Relaxed structures: I4/mmm WSi2(001) on Im-3m Cs(110)

8 cells of WSi2(001) on 3 of Cs(110), with [1-10] along [1-10]; the film is strained by +2.0% and −3.9% in the plane and +0.6% along its normal. The learned potential PET-MAD placed the film on the substrate, for up to three pairs of terminations. DFT then relaxed up to 6 Å on each side of the interface, with the rest of the substrate held and the rest of the film rigid, and the same atoms of each slab alone.

The interface (9 Cs, 48 Si and 24 W atoms), relaxed in r2SCAN+rVV10:
81
Lattice="-7.1136 5.0301 0 -1.7784 -10.0602 0 0 0 35.84" pbc="T T F"
Cs -3.555 -5.031 6.797
Cs -5.334 -0.001 6.797
Cs -7.112 5.029 6.797
Cs -7.114 -2.515 11.146
Cs -1.778 -2.515 11.146
Cs -3.557 2.515 11.146
Cs -3.338 -5.038 15.84
Cs -0.361 -0.83 15.827
Cs -4.542 0.823 15.825
Si -4.714 -6.993 18.592
Si -1.947 -3.075 18.592
Si -2.444 0.004 18.626
Si -6 2.517 18.64
Si -1.559 -6.28 18.668
Si -8.191 -4.353 18.699
Si -5.101 -3.778 18.671
Si -5.583 -0.678 18.7
W -2.89 -8.171 19.987
W -6.439 -5.661 19.986
W -3.33 -5.03 20.027
W -6.887 -2.515 20.018
W -3.77 -1.889 19.987
W -0.657 -1.245 20.019
W -7.335 0.631 19.986
W -4.228 1.246 20.02
Si -4.667 -6.919 21.249
Si -1.993 -3.142 21.249
Si -1.553 -6.286 21.262
Si -8.218 -4.398 21.264
Si -5.108 -3.774 21.262
Si -5.556 -0.633 21.265
Si -2.442 0.001 21.255
Si -5.999 2.516 21.257
Si -2.89 -8.174 22.57
Si -6.442 -5.663 22.57
Si -3.331 -5.03 22.566
Si -6.888 -2.515 22.573
Si -3.771 -1.887 22.569
Si -0.666 -1.261 22.57
Si -7.333 0.632 22.57
Si -4.218 1.261 22.57
W -4.665 -6.916 23.894
W -1.553 -6.288 23.894
W -8.222 -4.401 23.894
W -5.109 -3.773 23.894
W -1.997 -3.144 23.894
W -5.554 -0.629 23.894
W -2.442 0 23.894
W -5.999 2.515 23.894
Si -2.886 -8.176 25.198
Si -6.443 -5.661 25.198
Si -3.331 -5.032 25.198
Si -6.888 -2.517 25.198
Si -3.776 -1.888 25.198
Si -0.663 -1.26 25.198
Si -7.332 0.627 25.198
Si -4.22 1.255 25.198
Si -4.664 -6.92 26.508
Si -1.551 -6.291 26.508
Si -8.22 -4.405 26.508
Si -5.108 -3.776 26.508
Si -1.996 -3.148 26.508
Si -5.553 -0.633 26.508
Si -2.441 -0.004 26.508
Si -5.997 2.511 26.508
W -2.885 -8.176 27.757
W -6.442 -5.661 27.757
W -3.329 -5.032 27.757
W -6.886 -2.517 27.757
W -3.774 -1.888 27.757
W -0.662 -1.259 27.757
W -7.331 0.627 27.757
W -4.219 1.256 27.757
Si -4.66 -6.917 29.069
Si -1.547 -6.288 29.069
Si -8.216 -4.402 29.069
Si -5.104 -3.773 29.069
Si -1.992 -3.145 29.069
Si -5.549 -0.63 29.069
Si -2.437 -0.001 29.069
Si -5.993 2.514 29.069

The strained slab of I4/mmm WSi2(001) alone (48 Si and 24 W atoms), relaxed in r2SCAN+rVV10:
72
Lattice="-7.1136 5.0301 0 -1.7784 -10.0602 0 0 0 24" pbc="T T F"
Si -4.665 -6.915 6.818
Si -1.553 -6.286 6.817
Si -8.222 -4.4 6.818
Si -5.11 -3.772 6.817
Si -1.997 -3.142 6.818
Si -5.554 -0.627 6.818
Si -2.442 0.001 6.817
Si -5.999 2.516 6.818
W -2.886 -8.172 8.105
W -6.443 -5.658 8.105
W -3.331 -5.029 8.105
W -6.888 -2.514 8.105
W -3.776 -1.885 8.105
W -0.663 -1.256 8.105
W -7.332 0.63 8.105
W -4.22 1.259 8.105
Si -4.665 -6.915 9.38
Si -1.553 -6.286 9.38
Si -8.222 -4.4 9.38
Si -5.109 -3.771 9.38
Si -1.997 -3.142 9.38
Si -5.554 -0.627 9.38
Si -2.442 0.001 9.38
Si -5.999 2.517 9.38
Si -2.887 -8.172 10.678
Si -6.444 -5.657 10.678
Si -3.331 -5.028 10.678
Si -6.888 -2.513 10.678
Si -3.776 -1.884 10.678
Si -0.664 -1.255 10.678
Si -7.333 0.631 10.678
Si -4.221 1.26 10.678
W -4.665 -6.914 11.999
W -1.553 -6.285 11.999
W -8.222 -4.399 11.999
W -5.11 -3.77 11.999
W -1.998 -3.141 11.999
W -5.554 -0.626 11.999
W -2.442 0.003 11.999
W -5.999 2.518 11.999
Si -2.887 -8.174 13.303
Si -6.444 -5.658 13.303
Si -3.331 -5.03 13.303
Si -6.888 -2.515 13.303
Si -3.776 -1.886 13.303
Si -0.664 -1.257 13.303
Si -7.333 0.629 13.303
Si -4.221 1.258 13.303
Si -4.664 -6.918 14.613
Si -1.552 -6.289 14.613
Si -8.221 -4.403 14.613
Si -5.109 -3.774 14.613
Si -1.996 -3.145 14.613
Si -5.553 -0.63 14.613
Si -2.441 -0.001 14.613
Si -5.998 2.514 14.613
W -2.885 -8.173 15.862
W -6.442 -5.658 15.862
W -3.33 -5.029 15.862
W -6.887 -2.514 15.862
W -3.774 -1.886 15.862
W -0.662 -1.257 15.862
W -7.331 0.629 15.862
W -4.219 1.258 15.862
Si -4.66 -6.915 17.174
Si -1.548 -6.286 17.174
Si -8.217 -4.4 17.174
Si -5.104 -3.771 17.174
Si -1.992 -3.142 17.174
Si -5.549 -0.627 17.174
Si -2.437 0.002 17.174
Si -5.994 2.517 17.174
